Relaxed structures: Fm-3m CaO(100) on P42/mnm TiO2(100)

6 cells of CaO(100) on 5 of TiO2(100), with [001] along [010]; the film is strained by +2.8% and −4.3% in the plane and +0.7% along its normal. The learned potential PET-MAD placed the film on the substrate, for up to three pairs of terminations. DFT then relaxed up to 6 Å on each side of the interface, with the rest of the substrate held and the rest of the film rigid, and the same atoms of each slab alone.

The interface (48 Ca, 128 O and 40 Ti atoms), relaxed in r2SCAN+rVV10:
216
Lattice="0 4.5875 0 -14.787 0 0 0 0 50.4" pbc="T T F"
O -11.831 1.715 6.536
O -8.874 1.715 6.536
O -5.917 1.715 6.536
O -2.959 1.715 6.536
O -0.002 1.715 6.536
Ti -13.312 2.211 7.511
Ti -10.354 2.211 7.511
Ti -7.397 2.211 7.511
Ti -4.44 2.211 7.511
Ti -1.482 2.211 7.511
O -14.784 3.413 8.293
O -11.827 3.413 8.293
O -8.87 3.413 8.293
O -5.912 3.413 8.293
O -2.955 3.413 8.293
O -13.307 1.005 8.88
O -10.35 1.005 8.88
O -7.393 1.005 8.88
O -4.435 1.005 8.88
O -1.478 1.005 8.88
Ti -11.839 4.555 9.753
Ti -8.882 4.555 9.753
Ti -5.924 4.555 9.753
Ti -2.967 4.555 9.753
Ti -0.01 4.555 9.753
O -13.309 3.74 10.648
O -10.352 3.74 10.648
O -7.394 3.74 10.648
O -4.437 3.74 10.648
O -1.479 3.74 10.648
O -11.829 1.45 11.162
O -8.872 1.45 11.162
O -5.914 1.45 11.162
O -2.957 1.45 11.162
O 0 1.45 11.162
Ti -13.308 2.294 12.066
Ti -10.351 2.294 12.066
Ti -7.394 2.294 12.066
Ti -4.436 2.294 12.066
Ti -1.479 2.294 12.066
O -11.83 3.192 12.964
O -8.872 3.192 12.964
O -5.915 3.192 12.964
O -2.957 3.192 12.964
O 0 3.192 12.964
O -13.308 0.898 13.462
O -10.351 0.898 13.462
O -7.394 0.898 13.462
O -4.436 0.898 13.462
O -1.479 0.898 13.462
Ti -11.83 0 14.36
Ti -8.872 0 14.36
Ti -5.915 0 14.36
Ti -2.957 0 14.36
Ti 0 0 14.36
O -13.308 3.689 15.258
O -10.351 3.689 15.258
O -7.394 3.689 15.258
O -4.436 3.689 15.258
O -1.479 3.689 15.258
O -11.83 1.396 15.756
O -8.872 1.396 15.756
O -5.915 1.396 15.756
O -2.957 1.396 15.756
O 0 1.396 15.756
Ti -13.308 2.294 16.654
Ti -10.351 2.294 16.654
Ti -7.394 2.294 16.654
Ti -4.436 2.294 16.654
Ti -1.479 2.294 16.654
O -11.83 3.192 17.552
O -8.872 3.192 17.552
O -5.915 3.192 17.552
O -2.957 3.192 17.552
O 0 3.192 17.552
O -13.308 0.898 18.05
O -10.351 0.898 18.05
O -7.394 0.898 18.05
O -4.436 0.898 18.05
O -1.479 0.898 18.05
Ti -11.83 0 18.948
Ti -8.872 0 18.948
Ti -5.915 0 18.948
Ti -2.957 0 18.948
Ti 0 0 18.948
O -13.308 3.723 19.867
O -10.351 3.731 19.858
O -7.394 3.731 19.858
O -4.436 3.723 19.867
O -1.479 3.736 19.85
O -14.77 1.438 20.371
O -11.838 1.425 20.386
O -8.873 1.443 20.368
O -5.906 1.425 20.386
O -2.974 1.438 20.371
Ti -13.311 2.275 21.243
Ti -4.43 2.276 21.243
Ti -10.343 2.275 21.259
Ti -7.397 2.274 21.259
Ti -1.477 2.281 21.264
O -11.821 3.298 22.127
O -5.924 3.298 22.127
O -8.872 3.304 22.175
O -2.945 3.301 22.154
O -0.013 3.301 22.155
O -10.347 1.102 22.711
O -7.399 1.102 22.709
O -1.479 1.083 22.654
O -13.311 1.109 22.769
O -4.434 1.109 22.77
Ti -14.767 4.535 23.504
Ti -11.842 4.498 23.483
Ti -5.902 4.499 23.484
Ti -2.978 4.534 23.503
Ti -8.873 4.551 23.522
O -13.303 3.882 24.449
O -4.441 3.879 24.447
O -10.366 4.077 24.534
O -7.379 4.085 24.537
O -1.479 4.214 24.567
Ca -11.325 0.626 27.034
Ca -6.452 0.626 27.033
Ca -1.494 0.62 27.006
Ca -13.795 2.961 26.951
Ca -8.889 2.968 26.968
Ca -3.98 2.96 26.95
O -13.829 0.678 27.053
O -8.888 0.685 27.062
O -3.946 0.678 27.052
O -11.363 2.91 27.116
O -6.412 2.91 27.116
O -1.495 2.9 27.123
O -11.347 0.641 29.407
O -6.43 0.641 29.407
O -1.494 0.638 29.416
Ca -13.824 0.654 29.394
Ca -8.888 0.657 29.407
Ca -3.953 0.654 29.394
O -13.811 2.95 29.406
Ca -11.358 2.936 29.417
Ca -6.418 2.936 29.416
O -3.965 2.949 29.406
Ca -1.495 2.933 29.41
O -8.888 2.953 29.396
O -13.817 0.649 31.813
Ca -11.353 0.649 31.813
O -8.888 0.649 31.813
Ca -6.424 0.649 31.813
O -3.959 0.649 31.813
Ca -1.495 0.649 31.813
Ca -13.817 2.942 31.813
O -11.353 2.942 31.813
Ca -8.888 2.942 31.813
O -6.424 2.942 31.813
Ca -3.959 2.942 31.813
O -1.495 2.942 31.813
Ca -13.817 0.649 34.227
O -11.353 0.649 34.227
Ca -8.888 0.649 34.227
O -6.424 0.649 34.227
Ca -3.959 0.649 34.227
O -1.495 0.649 34.227
O -13.817 2.942 34.227
Ca -11.353 2.942 34.227
O -8.888 2.942 34.227
Ca -6.424 2.942 34.227
O -3.959 2.942 34.227
Ca -1.495 2.942 34.227
O -13.817 0.649 36.641
Ca -11.353 0.649 36.641
O -8.888 0.649 36.641
Ca -6.424 0.649 36.641
O -3.959 0.649 36.641
Ca -1.495 0.649 36.641
Ca -13.817 2.942 36.641
O -11.353 2.942 36.641
Ca -8.888 2.942 36.641
O -6.424 2.942 36.641
Ca -3.959 2.942 36.641
O -1.495 2.942 36.641
Ca -13.817 0.649 39.056
O -11.353 0.649 39.056
Ca -8.888 0.649 39.056
O -6.424 0.649 39.056
Ca -3.959 0.649 39.056
O -1.495 0.649 39.056
O -13.817 2.942 39.056
Ca -11.353 2.942 39.056
O -8.888 2.942 39.056
Ca -6.424 2.942 39.056
O -3.959 2.942 39.056
Ca -1.495 2.942 39.056
O -13.82 0.648 41.446
O -8.891 0.648 41.446
O -3.962 0.648 41.446
O -11.356 2.942 41.446
O -6.427 2.942 41.446
O -1.498 2.942 41.446
Ca -11.348 0.647 41.458
Ca -6.419 0.647 41.458
Ca -1.49 0.647 41.458
Ca -13.813 2.941 41.458
Ca -8.884 2.941 41.458
Ca -3.955 2.941 41.458
Ca -13.816 0.646 43.839
O -11.353 0.646 43.803
Ca -8.887 0.646 43.839
O -6.424 0.646 43.803
Ca -3.958 0.646 43.839
O -1.495 0.646 43.803
O -13.818 2.939 43.803
Ca -11.351 2.939 43.839
O -8.889 2.939 43.803
Ca -6.422 2.939 43.839
O -3.96 2.939 43.803
Ca -1.493 2.939 43.839

The strained slab of Fm-3m CaO(100) alone (48 Ca and 48 O atoms), relaxed in r2SCAN+rVV10:
96
Lattice="0 4.5875 0 -14.787 0 0 0 0 30.24" pbc="T T F"
O -13.819 0.648 6.75
Ca -11.352 0.648 6.726
O -8.89 0.648 6.75
Ca -6.424 0.648 6.726
O -3.961 0.648 6.75
Ca -1.494 0.648 6.726
Ca -13.817 2.942 6.726
O -11.354 2.942 6.75
Ca -8.887 2.942 6.726
O -6.425 2.942 6.75
Ca -3.959 2.942 6.726
O -1.496 2.942 6.75
Ca -13.817 0.648 9.101
O -11.354 0.648 9.09
Ca -8.888 0.648 9.101
O -6.425 0.648 9.091
Ca -3.959 0.648 9.101
O -1.496 0.648 9.09
O -13.818 2.942 9.09
Ca -11.353 2.942 9.101
O -8.889 2.942 9.091
Ca -6.424 2.942 9.101
O -3.961 2.942 9.09
Ca -1.495 2.942 9.101
O -13.818 0.649 11.499
Ca -11.354 0.649 11.499
O -8.889 0.649 11.499
Ca -6.425 0.649 11.499
O -3.96 0.649 11.499
Ca -1.496 0.649 11.499
Ca -13.818 2.943 11.499
O -11.354 2.943 11.499
Ca -8.889 2.943 11.499
O -6.425 2.943 11.499
Ca -3.96 2.943 11.499
O -1.496 2.943 11.499
Ca -13.818 0.649 13.914
O -11.354 0.649 13.914
Ca -8.889 0.649 13.914
O -6.425 0.649 13.914
Ca -3.96 0.649 13.914
O -1.496 0.649 13.914
O -13.818 2.943 13.914
Ca -11.354 2.943 13.914
O -8.889 2.943 13.914
Ca -6.425 2.943 13.914
O -3.96 2.943 13.914
Ca -1.496 2.943 13.914
O -13.818 0.649 16.328
Ca -11.354 0.649 16.328
O -8.889 0.649 16.328
Ca -6.425 0.649 16.328
O -3.96 0.649 16.328
Ca -1.496 0.649 16.328
Ca -13.818 2.943 16.328
O -11.354 2.943 16.328
Ca -8.889 2.943 16.328
O -6.425 2.943 16.328
Ca -3.96 2.943 16.328
O -1.496 2.943 16.328
Ca -13.818 0.649 18.742
O -11.354 0.649 18.742
Ca -8.889 0.649 18.742
O -6.425 0.649 18.742
Ca -3.96 0.649 18.742
O -1.496 0.649 18.742
O -13.818 2.943 18.742
Ca -11.354 2.943 18.742
O -8.889 2.943 18.742
Ca -6.425 2.943 18.742
O -3.96 2.943 18.742
Ca -1.496 2.943 18.742
O -13.821 0.649 21.132
Ca -11.349 0.647 21.144
O -8.892 0.649 21.132
Ca -6.42 0.647 21.144
O -3.963 0.649 21.132
Ca -1.491 0.647 21.144
Ca -13.814 2.941 21.144
O -11.357 2.942 21.132
Ca -8.885 2.941 21.144
O -6.428 2.942 21.132
Ca -3.956 2.941 21.144
O -1.499 2.942 21.132
Ca -13.816 0.646 23.525
O -11.354 0.646 23.489
Ca -8.887 0.646 23.525
O -6.425 0.646 23.489
Ca -3.958 0.646 23.525
O -1.496 0.646 23.489
O -13.819 2.94 23.489
Ca -11.352 2.94 23.525
O -8.89 2.94 23.489
Ca -6.423 2.94 23.525
O -3.961 2.94 23.489
Ca -1.494 2.94 23.525
